Relaxed structures: Pnnm Zr2Se(100) on Fd-3m YNi2(110)

2 cells of Zr2Se(100) on 3 of YNi2(110), with [001] along [001]; the film is strained by −1.9% and −4.8% in the plane and +2.8% along its normal. The learned potential PET-MAD placed the film on the substrate, for up to three pairs of terminations. DFT then relaxed up to 6 Å on each side of the interface, with the rest of the substrate held and the rest of the film rigid, and the same atoms of each slab alone.

The interface (60 Ni, 24 Se, 30 Y and 48 Zr atoms), relaxed in r2SCAN+rVV10:
162
Lattice="0 7.101 0 -15.0634 0 0 0 0 38.4" pbc="T T F"
Y -15.055 1.999 6.643
Y -10.034 1.999 6.643
Y -5.013 1.999 6.643
Y -12.546 6.879 6.649
Y -7.525 6.879 6.649
Y -2.504 6.879 6.649
Ni -13.812 4.44 7.055
Ni -11.3 4.433 7.057
Ni -8.791 4.44 7.055
Ni -6.279 4.433 7.057
Ni -3.77 4.44 7.055
Ni -1.258 4.433 7.057
Ni -12.553 2.558 7.934
Ni -7.532 2.558 7.934
Ni -2.511 2.558 7.934
Ni -10.043 6.317 7.935
Ni -5.022 6.317 7.935
Ni -0.001 6.317 7.935
Ni -13.811 0.886 9.177
Ni -11.298 0.89 9.177
Ni -8.79 0.886 9.177
Ni -6.277 0.89 9.177
Ni -3.769 0.886 9.177
Ni -1.256 0.89 9.177
Y -15.06 3.53 9.319
Y -10.039 3.53 9.319
Y -5.018 3.53 9.319
Y -12.55 5.344 9.32
Y -7.529 5.344 9.32
Y -2.507 5.344 9.32
Ni -12.552 2.635 10.501
Ni -7.531 2.635 10.501
Ni -2.509 2.635 10.501
Ni -10.042 6.241 10.503
Ni -5.02 6.241 10.503
Ni 0.001 6.241 10.503
Y -12.553 0 11.753
Y -7.532 0 11.753
Y -2.511 0 11.753
Y -10.042 1.775 11.753
Y -5.021 1.775 11.753
Y 0 1.775 11.753
Ni -13.808 4.438 11.753
Ni -11.298 4.438 11.753
Ni -8.787 4.438 11.753
Ni -6.276 4.438 11.753
Ni -3.766 4.438 11.753
Ni -1.255 4.438 11.753
Ni -5.002 6.23 12.9
Ni -7.536 2.649 12.972
Ni -12.582 2.685 12.961
Ni -2.479 2.671 13.003
Ni -10.072 6.236 12.988
Ni -0.001 6.198 13.019
Ni -6.291 0.87 14.192
Ni -3.736 0.886 14.202
Y -10.108 3.557 14.182
Y -4.992 3.587 14.193
Y -7.519 5.353 14.231
Ni -8.808 0.872 14.27
Ni -1.242 0.87 14.294
Ni -13.864 0.959 14.275
Ni -11.3 0.967 14.254
Y -2.436 5.365 14.306
Y -15.034 3.497 14.393
Y -12.634 5.637 14.543
Ni -4.971 6.188 15.268
Ni -7.578 2.543 15.437
Ni -12.607 2.701 15.402
Ni -2.436 2.582 15.512
Ni -10.082 6.286 15.488
Ni -0.004 6.282 15.631
Ni -8.839 4.358 16.403
Ni -11.323 4.375 16.493
Y -5.044 1.774 16.59
Ni -3.659 4.348 16.628
Ni -6.304 4.398 16.572
Ni -13.847 4.46 16.793
Ni -1.196 4.357 16.893
Y -10.521 1.887 16.98
Y -7.844 6.904 16.978
Y -2.248 7.029 17.004
Y -14.546 1.828 17.269
Ni -4.802 6.225 17.485
Ni -7.933 2.668 17.816
Ni -2.45 2.581 17.95
Y -12.227 6.272 18.099
Ni -14.984 6.13 18.233
Ni -10.043 4.352 18.45
Ni -12.576 3.657 18.654
Se -6.046 2.62 19.095
Se -6.179 6.174 19.18
Zr -4.055 4.353 19.256
Zr -4.102 0.825 19.584
Zr -0.926 4.136 19.604
Se -9.573 6.308 19.574
Se -9.56 2.526 19.709
Zr -0.935 0.745 20.153
Zr -7.699 4.374 20.34
Zr -7.611 0.883 20.451
Zr -13.615 2.629 20.753
Zr -13.762 5.969 20.876
Zr -11.154 0.819 21.014
Zr -11.115 4.427 20.961
Se -2.771 6.047 21.029
Se -2.789 2.648 21.106
Zr -5.54 2.646 21.782
Zr -5.528 6.138 21.781
Zr -8.962 2.625 22.513
Zr -8.976 6.164 22.498
Se -11.717 2.615 22.974
Se -11.726 6.154 22.99
Zr -3.381 0.824 23.085
Zr -0.905 2.631 23.064
Zr -3.416 4.378 23.141
Zr -0.939 6.128 23.072
Zr -13.671 0.83 23.567
Zr -13.642 4.372 23.631
Zr -6.954 0.835 24.023
Zr -6.944 4.387 24.028
Se -5.007 2.594 24.479
Se -5.007 6.174 24.477
Zr -10.385 0.835 24.586
Zr -10.385 4.386 24.586
Se -0.985 0.831 25.202
Se -0.985 4.381 25.202
Se -8.521 2.609 25.334
Se -8.521 6.16 25.334
Zr -2.848 2.608 25.95
Zr -2.848 6.158 25.95
Se -12.541 0.833 26.105
Se -12.541 4.383 26.105
Zr -14.483 2.607 26.594
Zr -14.483 6.158 26.594
Zr -6.123 2.609 26.961
Zr -6.123 6.16 26.961
Zr -8.472 0.833 27.376
Zr -10.988 2.607 27.435
Zr -8.472 4.384 27.376
Zr -10.988 6.158 27.435
Se -4.17 0.833 27.536
Se -4.17 4.383 27.536
Zr -1.404 0.83 28.136
Zr -1.404 4.38 28.136
Zr -13.162 0.832 28.876
Zr -13.162 4.383 28.876
Se -10.365 0.833 29.465
Zr -3.494 2.606 29.462
Se -10.365 4.383 29.465
Zr -3.494 6.157 29.462
Zr -5.996 0.833 29.677
Zr -5.996 4.383 29.677
Zr -8.329 2.607 29.883
Zr -8.329 6.158 29.883
Zr -0.12 2.607 30.404
Zr -0.12 6.157 30.404
Zr -11.801 2.606 30.868
Zr -11.801 6.157 30.868
Se -2.116 0.833 30.985
Se -2.116 4.384 30.985
Se -13.601 0.833 31.792
Se -13.601 4.384 31.792

The strained slab of Pnnm Zr2Se(100) alone (24 Se and 48 Zr atoms), relaxed in r2SCAN+rVV10:
72
Lattice="0 7.101 0 -15.0634 0 0 0 0 26.88" pbc="T T F"
Se -6.023 2.641 6.944
Se -6.023 6.192 6.944
Se -9.633 2.642 7.691
Se -9.633 6.192 7.691
Zr -4.175 0.866 7.842
Zr -4.175 4.416 7.842
Zr -7.636 0.866 8.296
Zr -7.636 4.417 8.296
Zr -0.843 0.865 8.71
Zr -0.843 4.416 8.71
Zr -13.523 2.64 9.007
Zr -13.523 6.193 9.007
Zr -11.02 0.867 9.239
Zr -11.021 4.417 9.239
Se -2.832 2.641 9.33
Se -2.832 6.191 9.33
Zr -5.61 2.641 9.838
Zr -5.61 6.192 9.839
Zr -8.951 2.642 10.58
Zr -8.951 6.192 10.58
Se -11.695 2.642 11.18
Se -11.695 6.192 11.18
Zr -3.44 0.865 11.317
Zr -0.915 2.64 11.319
Zr -3.44 4.416 11.318
Zr -0.915 6.19 11.319
Zr -13.642 0.866 11.73
Zr -13.642 4.416 11.73
Zr -6.96 0.866 12.132
Zr -6.96 4.417 12.132
Se -5.029 2.641 12.617
Se -5.029 6.192 12.617
Zr -10.385 0.868 12.754
Zr -10.385 4.418 12.754
Se -0.985 0.863 13.37
Se -0.985 4.414 13.37
Se -8.521 2.641 13.503
Se -8.521 6.192 13.503
Zr -2.848 2.64 14.118
Zr -2.848 6.191 14.118
Se -12.541 0.865 14.274
Se -12.541 4.416 14.274
Zr -14.483 2.639 14.763
Zr -14.483 6.19 14.763
Zr -6.123 2.641 15.129
Zr -6.123 6.192 15.129
Zr -8.472 0.866 15.545
Zr -8.472 4.416 15.545
Zr -10.988 2.64 15.603
Zr -10.988 6.19 15.603
Se -4.17 0.865 15.705
Se -4.17 4.415 15.705
Zr -1.404 0.862 16.304
Zr -1.404 4.413 16.304
Zr -13.162 0.864 17.044
Zr -13.162 4.415 17.044
Se -10.365 0.865 17.633
Zr -3.494 2.639 17.631
Se -10.365 4.416 17.633
Zr -3.494 6.189 17.631
Zr -5.996 0.865 17.845
Zr -5.996 4.415 17.845
Zr -8.328 2.64 18.052
Zr -8.328 6.19 18.052
Zr -0.12 2.639 18.573
Zr -0.12 6.19 18.573
Zr -11.8 2.639 19.036
Zr -11.8 6.189 19.036
Se -2.116 0.866 19.153
Se -2.116 4.416 19.153
Se -13.601 0.866 19.961
Se -13.601 4.416 19.961

The interface (60 Ni, 24 Se, 30 Y and 48 Zr atoms), relaxed in r2SCAN+rVV10:
162
Lattice="0 7.101 0 -15.0634 0 0 0 0 40.32" pbc="T T F"
Ni -12.546 2.671 7.309
Ni -7.525 2.671 7.309
Ni -2.504 2.671 7.309
Y -15.058 3.332 7.985
Y -10.037 3.332 7.985
Y -5.016 3.332 7.985
Y -12.546 5.503 8.041
Y -7.525 5.503 8.041
Y -2.504 5.503 8.041
Ni -13.812 0.883 8.475
Ni -11.294 0.885 8.474
Ni -8.791 0.883 8.475
Ni -6.273 0.885 8.474
Ni -3.77 0.883 8.475
Ni -1.252 0.885 8.474
Ni -10.041 6.11 9.412
Ni -5.02 6.11 9.412
Ni 0.001 6.11 9.412
Ni -12.553 2.714 9.579
Ni -7.532 2.714 9.579
Ni -2.51 2.714 9.579
Ni -13.811 4.45 10.695
Ni -11.297 4.448 10.696
Ni -8.79 4.45 10.695
Ni -6.276 4.448 10.696
Ni -3.769 4.45 10.695
Ni -1.254 4.448 10.696
Y -15.061 1.809 10.776
Y -10.04 1.809 10.776
Y -5.019 1.809 10.776
Y -12.551 7.068 10.765
Y -7.529 7.068 10.765
Y -2.508 7.068 10.765
Ni -12.552 2.682 12.026
Ni -7.531 2.682 12.026
Ni -2.51 2.682 12.026
Ni -10.041 6.202 11.984
Ni -5.02 6.202 11.984
Ni 0.001 6.202 11.984
Ni -13.808 0.888 13.243
Ni -11.298 0.888 13.243
Ni -8.787 0.888 13.243
Ni -6.276 0.888 13.243
Ni -3.766 0.888 13.243
Ni -1.255 0.888 13.243
Y -10.042 3.55 13.243
Y -5.021 3.55 13.243
Y 0 3.55 13.243
Y -12.553 5.326 13.243
Y -7.532 5.326 13.243
Y -2.511 5.326 13.243
Ni -12.548 2.683 14.45
Ni -2.536 2.626 14.484
Ni -7.504 2.671 14.507
Ni -10.022 6.203 14.457
Ni -5.008 6.193 14.501
Ni -0.028 6.184 14.459
Y -12.548 0.043 15.7
Y -10.009 1.781 15.69
Y -0.085 1.787 15.714
Ni -1.258 4.344 15.73
Ni -13.827 4.434 15.708
Ni -11.315 4.487 15.705
Ni -8.748 4.467 15.739
Y -4.967 1.794 15.791
Ni -3.787 4.348 15.783
Ni -6.251 4.433 15.797
Y -7.48 7.065 15.758
Y -2.538 6.802 16.056
Ni -12.584 2.738 16.875
Ni -0.049 6.134 16.911
Ni -9.991 6.289 16.912
Ni -2.512 2.612 16.996
Ni -7.474 2.738 17.004
Ni -4.998 6.168 17.048
Ni -13.892 0.901 17.908
Ni -1.215 0.825 18.101
Ni -11.247 0.916 18.108
Ni -8.685 0.915 18.067
Y -10.11 3.671 18.078
Ni -6.24 0.904 18.224
Ni -3.85 0.905 18.243
Y -12.865 5.449 18.229
Y -7.21 5.396 18.419
Y -0.38 3.583 18.481
Y -4.596 3.435 18.612
Ni -12.868 2.569 19.179
Ni -7.366 2.688 19.385
Y -2.674 6.158 19.578
Ni -2.373 2.256 19.697
Se -10.846 5.674 20.187
Se -10.914 2.188 20.312
Zr -8.938 0.459 20.537
Se -14.553 5.7 20.677
Zr -5.809 0.641 20.766
Se -14.458 2.181 20.893
Zr -8.961 3.918 20.999
Zr -12.54 0.38 21.43
Zr -5.781 3.937 21.637
Zr -12.533 3.975 21.564
Zr -3.447 2.024 22.001
Zr -1.032 3.955 22.134
Zr -0.913 0.375 22.214
Se -7.615 5.841 22.279
Se -7.644 2.058 22.393
Zr -3.622 5.904 22.409
Zr -10.434 2.088 23.002
Zr -10.42 5.771 22.968
Zr -13.81 2.162 23.708
Zr -13.833 5.72 23.679
Se -1.49 2.182 24.188
Se -1.484 5.707 24.23
Zr -5.747 2.114 24.32
Zr -8.245 3.941 24.309
Zr -5.802 5.745 24.343
Zr -8.281 0.373 24.406
Zr -3.452 3.929 24.818
Zr -3.395 0.413 24.93
Zr -11.82 3.937 25.245
Zr -11.799 0.384 25.262
Se -9.862 2.184 25.711
Se -9.866 5.686 25.701
Zr -0.169 0.386 25.83
Zr -0.169 3.936 25.83
Se -5.832 0.39 26.446
Se -5.832 3.941 26.446
Se -13.368 2.162 26.579
Se -13.368 5.713 26.579
Zr -7.696 2.163 27.194
Zr -7.696 5.714 27.194
Se -2.325 0.388 27.35
Se -2.325 3.939 27.35
Zr -4.267 2.164 27.839
Zr -4.267 5.715 27.839
Zr -10.971 2.162 28.206
Zr -10.971 5.713 28.206
Zr -13.32 0.388 28.621
Zr -13.32 3.938 28.621
Zr -0.772 2.164 28.679
Zr -0.772 5.714 28.679
Se -9.018 0.389 28.781
Se -9.018 3.939 28.781
Zr -6.252 0.391 29.38
Zr -6.252 3.941 29.38
Zr -2.946 0.389 30.12
Zr -2.946 3.939 30.12
Se -0.149 0.388 30.709
Zr -8.342 2.165 30.707
Se -0.149 3.939 30.709
Zr -8.342 5.715 30.707
Zr -10.843 0.388 30.921
Zr -10.843 3.939 30.921
Zr -13.176 2.164 31.128
Zr -13.176 5.714 31.128
Zr -4.968 2.164 31.649
Zr -4.968 5.715 31.649
Zr -1.585 2.165 32.112
Zr -1.585 5.716 32.112
Se -6.964 0.388 32.23
Se -6.964 3.938 32.23
Se -3.385 0.388 33.037
Se -3.385 3.938 33.037

The interface (60 Ni, 24 Se, 30 Y and 48 Zr atoms), relaxed in r2SCAN+rVV10:
162
Lattice="0 7.101 0 -15.0634 0 0 0 0 40.32" pbc="T T F"
Ni -12.548 2.611 7.416
Ni -7.527 2.611 7.416
Ni -2.506 2.611 7.416
Ni -15.06 6.273 7.415
Ni -10.039 6.273 7.415
Ni -5.018 6.273 7.415
Y -15.059 3.391 8.046
Y -10.038 3.391 8.046
Y -5.017 3.391 8.046
Y -12.548 5.486 8.045
Y -7.527 5.486 8.045
Y -2.505 5.486 8.045
Ni -13.809 0.889 8.572
Ni -11.298 0.889 8.57
Ni -8.787 0.889 8.572
Ni -6.277 0.889 8.57
Ni -3.766 0.889 8.572
Ni -1.256 0.889 8.57
Ni -12.553 2.728 9.702
Ni -7.532 2.728 9.702
Ni -2.511 2.728 9.702
Ni -10.042 6.15 9.7
Ni -5.021 6.15 9.7
Ni 0 6.15 9.7
Y -10.041 1.818 10.885
Y -5.02 1.818 10.885
Y 0.001 1.818 10.885
Ni -13.809 4.44 10.874
Ni -11.3 4.438 10.875
Ni -8.788 4.44 10.874
Ni -6.279 4.438 10.875
Ni -3.767 4.44 10.874
Ni -1.258 4.438 10.875
Y -12.55 7.058 10.884
Y -7.529 7.058 10.884
Y -2.508 7.058 10.884
Ni -12.553 2.669 12.163
Ni -7.532 2.669 12.163
Ni -2.511 2.669 12.163
Ni -10.042 6.208 12.162
Ni -5.021 6.208 12.162
Ni 0 6.208 12.162
Ni -13.808 0.888 13.391
Ni -11.298 0.888 13.391
Ni -8.787 0.888 13.391
Ni -6.276 0.888 13.391
Ni -3.766 0.888 13.391
Ni -1.255 0.888 13.391
Y -10.042 3.55 13.391
Y -5.021 3.55 13.391
Y 0 3.55 13.391
Y -12.553 5.326 13.391
Y -7.532 5.326 13.391
Y -2.511 5.326 13.391
Ni -12.542 2.702 14.586
Ni -0.03 6.184 14.614
Ni -7.489 2.683 14.685
Ni -2.562 2.688 14.656
Ni -10 6.212 14.652
Ni -5.028 6.216 14.675
Y -12.552 0.112 15.691
Y -0.106 1.719 15.809
Ni -13.833 4.404 15.822
Ni -11.255 4.435 15.816
Y -9.942 1.717 15.872
Ni -1.28 4.425 15.927
Ni -8.725 4.465 15.914
Y -2.619 7.049 15.922
Y -7.427 7.08 15.928
Y -5.026 1.938 16.05
Ni -6.25 4.483 16.064
Ni -3.769 4.473 16.052
Ni -12.495 2.642 16.997
Ni -0.05 6.156 17.081
Ni -2.513 2.728 17.192
Ni -9.984 6.188 17.169
Ni -7.493 2.735 17.271
Ni -4.981 6.204 17.353
Y -12.583 5.44 18.004
Ni -13.834 0.887 18.102
Ni -11.271 0.883 18.231
Y -9.915 3.537 18.227
Ni -1.295 0.893 18.283
Y -14.992 3.383 18.315
Ni -3.723 0.948 18.367
Ni -8.866 0.95 18.543
Ni -6.326 1.006 18.473
Y -7.445 5.573 18.64
Y -2.365 5.5 18.681
Y -4.933 3.416 18.98
Se -12.716 0.21 20.126
Se -12.591 3.74 20.173
Zr -4.943 0.096 20.433
Se -1.187 0.164 20.748
Zr -7.626 1.965 20.719
Zr -10.542 5.675 20.665
Zr -10.724 1.851 20.759
Se -1.155 3.769 20.824
Zr -14.262 1.942 21.473
Zr -14.223 5.534 21.462
Zr -7.288 5.471 21.744
Zr -2.73 1.934 22.075
Zr -2.782 5.528 22.141
Zr -5.266 3.503 22.171
Se -9.369 3.719 22.222
Se -9.223 0.247 22.283
Zr -12.107 0.184 22.89
Zr -12.142 3.777 22.905
Zr -0.48 0.191 23.619
Zr -0.486 3.751 23.623
Se -3.206 0.187 24.138
Se -3.214 3.724 24.131
Zr -7.441 0.238 24.295
Zr -9.984 1.979 24.279
Zr -7.491 3.715 24.267
Zr -9.945 5.538 24.257
Zr -5.154 5.503 24.72
Zr -5.102 1.937 24.802
Zr -13.506 5.528 25.14
Zr -13.51 1.969 25.151
Se -11.567 0.195 25.622
Se -11.568 3.759 25.617
Zr -1.873 1.971 25.743
Zr -1.873 5.522 25.743
Se -7.536 1.966 26.359
Se -7.536 5.517 26.359
Se -0.008 0.194 26.492
Se -0.008 3.745 26.492
Zr -9.399 0.193 27.107
Zr -9.399 3.744 27.107
Se -4.029 1.968 27.263
Se -4.029 5.519 27.263
Zr -5.971 0.192 27.752
Zr -5.971 3.743 27.752
Zr -12.675 0.194 28.119
Zr -12.675 3.745 28.119
Zr -15.024 1.969 28.534
Zr -15.024 5.519 28.534
Zr -2.475 0.193 28.592
Zr -2.475 3.743 28.592
Se -10.721 1.968 28.694
Se -10.721 5.519 28.694
Zr -7.955 1.966 29.294
Zr -7.955 5.516 29.294
Zr -4.65 1.968 30.034
Zr -4.65 5.518 30.034
Zr -10.046 0.192 30.62
Se -1.853 1.968 30.622
Zr -10.046 3.742 30.62
Se -1.853 5.519 30.622
Zr -12.547 1.968 30.834
Zr -12.547 5.519 30.834
Zr -14.88 0.193 31.041
Zr -14.88 3.743 31.041
Zr -6.672 0.192 31.562
Zr -6.672 3.743 31.562
Zr -3.288 0.191 32.025
Zr -3.288 3.742 32.025
Se -8.667 1.969 32.143
Se -8.667 5.519 32.143
Se -5.089 1.969 32.95
Se -5.089 5.519 32.95
